Relaxed surfaces of GaGe2Fe9 (I4/mmm)

Miller indices refer to the conventional cell with roughly a = 4.1 Å, c = 17.2 Å. A slab's termination, or an adsorbate's site, needn't be the most stable one. Unless it was free, the lattice is the bulk crystal's, which may come from another functional.

A (116) slab with C added as an adsorbate (1 C, 36 Fe, 4 Ga and 8 Ge atoms, net moment 83.9 μB), relaxed in RPBE with the first 24 atoms held:
49
Lattice="5.8054 0 0 0 12.3101 0 0 0 20.3264" pbc="T T F"
Ga 2.903 2.399 5.512
Ge 2.903 10.595 5.537
Ge 2.903 6.478 5.592
Fe 0 10.578 5.742
Fe 0 2.359 5.761
Fe 0 6.478 5.795
Fe 1.502 0.318 5.942
Fe 4.304 0.318 5.942
Fe 1.483 4.437 5.936
Fe 4.322 4.437 5.936
Fe 1.518 8.531 5.969
Fe 4.288 8.531 5.969
Fe 1.47 2.084 7.741
Fe 4.336 2.084 7.741
Fe 1.47 10.267 7.735
Fe 4.336 10.267 7.735
Fe 1.458 6.186 7.791
Fe 4.348 6.186 7.791
Ga 0 0.013 7.989
Fe 2.903 0.005 7.992
Ge 0 4.134 7.963
Fe 2.903 4.126 7.963
Ge 0 8.23 7.995
Fe 2.903 8.192 8.025
Fe 0 2.039 9.83
Ge 2.903 2.008 9.816
Fe 0 10.233 9.797
Ga 2.903 10.218 9.841
Fe 0 6.108 9.885
Ge 2.903 6.108 9.859
Fe 1.446 4.056 10.01
Fe 4.359 4.056 10.01
Fe 1.432 8.157 10.077
Fe 4.374 8.157 10.077
Fe 1.433 12.278 10.114
Fe 4.372 12.278 10.114
Fe 1.461 1.869 11.88
Fe 4.345 1.869 11.88
Fe 1.472 5.975 11.914
Fe 4.333 5.975 11.914
Fe 1.238 10.112 11.915
Fe 4.567 10.112 11.915
Fe 2.903 3.926 11.988
Fe 2.903 8.158 12.036
Fe 2.903 12.05 12.114
Ge 0 3.922 12.169
Ga 0 7.967 12.305
Ge 0 12.21 12.314
C 2.903 10.085 12.622

A (116) slab with C added as an adsorbate (1 C, 36 Fe, 4 Ga and 8 Ge atoms, net moment 83.5 μB), relaxed in RPBE with the first 24 atoms held:
49
Lattice="5.8054 0 0 0 12.3101 0 0 0 20.3264" pbc="T T F"
Ga 2.903 2.399 5.512
Ge 2.903 10.595 5.537
Ge 2.903 6.478 5.592
Fe 0 10.578 5.742
Fe 0 2.359 5.761
Fe 0 6.478 5.795
Fe 1.502 0.318 5.942
Fe 4.304 0.318 5.942
Fe 1.483 4.437 5.936
Fe 4.322 4.437 5.936
Fe 1.518 8.531 5.969
Fe 4.288 8.531 5.969
Fe 1.47 2.084 7.741
Fe 4.336 2.084 7.741
Fe 1.47 10.267 7.735
Fe 4.336 10.267 7.735
Fe 1.458 6.186 7.791
Fe 4.348 6.186 7.791
Ga 0 0.013 7.989
Fe 2.903 0.005 7.992
Ge 0 4.134 7.963
Fe 2.903 4.126 7.963
Ge 0 8.23 7.995
Fe 2.903 8.192 8.025
Ge 2.903 2.027 9.8
Fe 0 2.055 9.779
Ge 2.903 6.11 9.839
Ga 2.903 10.247 9.831
Fe 0 6.113 9.901
Fe 0 10.255 9.875
Fe 1.458 4.052 10.046
Fe 4.347 4.052 10.046
Fe 1.444 0.011 10.082
Fe 4.362 0.011 10.082
Fe 1.434 8.171 10.062
Fe 4.371 8.171 10.062
Fe 1.248 1.979 11.907
Fe 4.558 1.979 11.907
Fe 1.507 6.078 11.919
Fe 4.298 6.078 11.919
Fe 1.472 10.194 11.927
Fe 4.334 10.194 11.927
Fe 2.903 8.164 12.021
Fe 2.903 0.023 12.071
Fe 2.903 3.92 12.052
Ge 0 4.11 12.2
Ge 0 12.169 12.245
Ga 0 8.119 12.267
C 2.903 1.972 12.633

A (116) slab with O added as an adsorbate (36 Fe, 4 Ga, 8 Ge and 1 O atoms, net moment 86.1 μB), relaxed in RPBE with the first 24 atoms held:
49
Lattice="5.8054 0 0 0 12.3101 0 0 0 20.3264" pbc="T T F"
Ga 2.903 2.399 5.512
Ge 2.903 10.595 5.537
Ge 2.903 6.478 5.592
Fe 0 10.578 5.742
Fe 0 2.359 5.761
Fe 0 6.478 5.795
Fe 1.502 0.318 5.942
Fe 4.304 0.318 5.942
Fe 1.483 4.437 5.936
Fe 4.322 4.437 5.936
Fe 1.518 8.531 5.969
Fe 4.288 8.531 5.969
Fe 1.47 2.084 7.741
Fe 4.336 2.084 7.741
Fe 1.47 10.267 7.735
Fe 4.336 10.267 7.735
Fe 1.458 6.186 7.791
Fe 4.348 6.186 7.791
Ga 0 0.013 7.989
Fe 2.903 0.005 7.992
Ge 0 4.134 7.963
Fe 2.903 4.126 7.963
Ge 0 8.23 7.995
Fe 2.903 8.192 8.025
Fe 0 2.033 9.821
Ge 2.903 2.009 9.816
Fe 0 10.228 9.845
Ga 2.903 10.223 9.825
Fe 0 6.11 9.873
Ge 2.903 6.103 9.863
Fe 1.443 4.049 10.026
Fe 4.363 4.049 10.026
Fe 1.449 8.153 10.082
Fe 4.356 8.153 10.082
Fe 1.451 12.277 10.091
Fe 4.354 12.277 10.091
Fe 1.447 1.771 11.87
Fe 4.359 1.771 11.87
Fe 1.456 5.841 11.903
Fe 4.349 5.841 11.903
Fe 1.283 9.999 11.942
Fe 4.522 9.999 11.942
Fe 2.903 3.816 12.026
Fe 2.903 7.945 12.099
Fe 2.903 11.999 12.114
Ge 0 3.801 12.204
Ga 0 7.834 12.255
Ge 0 12.095 12.255
O 2.903 9.913 12.931

A (116) slab (36 Fe, 4 Ga and 8 Ge atoms, net moment 86.4 μB), relaxed in RPBE with the first 24 atoms held:
48
Lattice="5.8054 0 0 0 12.3101 0 0 0 20.3264" pbc="T T F"
Ga 2.903 2.399 5.512
Ge 2.903 10.595 5.537
Ge 2.903 6.478 5.592
Fe 0 10.578 5.742
Fe 0 2.359 5.761
Fe 0 6.478 5.795
Fe 1.502 0.318 5.942
Fe 4.304 0.318 5.942
Fe 1.483 4.437 5.936
Fe 4.322 4.437 5.936
Fe 1.518 8.531 5.969
Fe 4.288 8.531 5.969
Fe 1.47 2.084 7.741
Fe 4.336 2.084 7.741
Fe 1.47 10.267 7.735
Fe 4.336 10.267 7.735
Fe 1.458 6.186 7.791
Fe 4.348 6.186 7.791
Ga 0 0.013 7.989
Fe 2.903 0.005 7.992
Ge 0 4.134 7.963
Fe 2.903 4.126 7.963
Ge 0 8.23 7.995
Fe 2.903 8.192 8.025
Fe 0 2.046 9.803
Ge 2.903 2.004 9.83
Fe 0 10.23 9.832
Ga 2.903 10.223 9.839
Fe 0 6.11 9.867
Ge 2.903 6.103 9.86
Fe 1.448 4.05 10.034
Fe 4.357 4.05 10.034
Fe 1.434 8.151 10.085
Fe 4.372 8.151 10.085
Fe 1.433 12.278 10.089
Fe 4.373 12.278 10.089
Fe 1.387 1.702 11.859
Fe 4.418 1.702 11.859
Fe 1.426 5.798 11.893
Fe 4.379 5.798 11.893
Fe 1.396 9.918 11.881
Fe 4.409 9.918 11.881
Fe 2.903 3.755 12.03
Fe 2.903 7.883 12.062
Fe 2.903 11.97 12.079
Ge 0 3.756 12.222
Ga 0 7.833 12.31
Ge 0 11.952 12.286
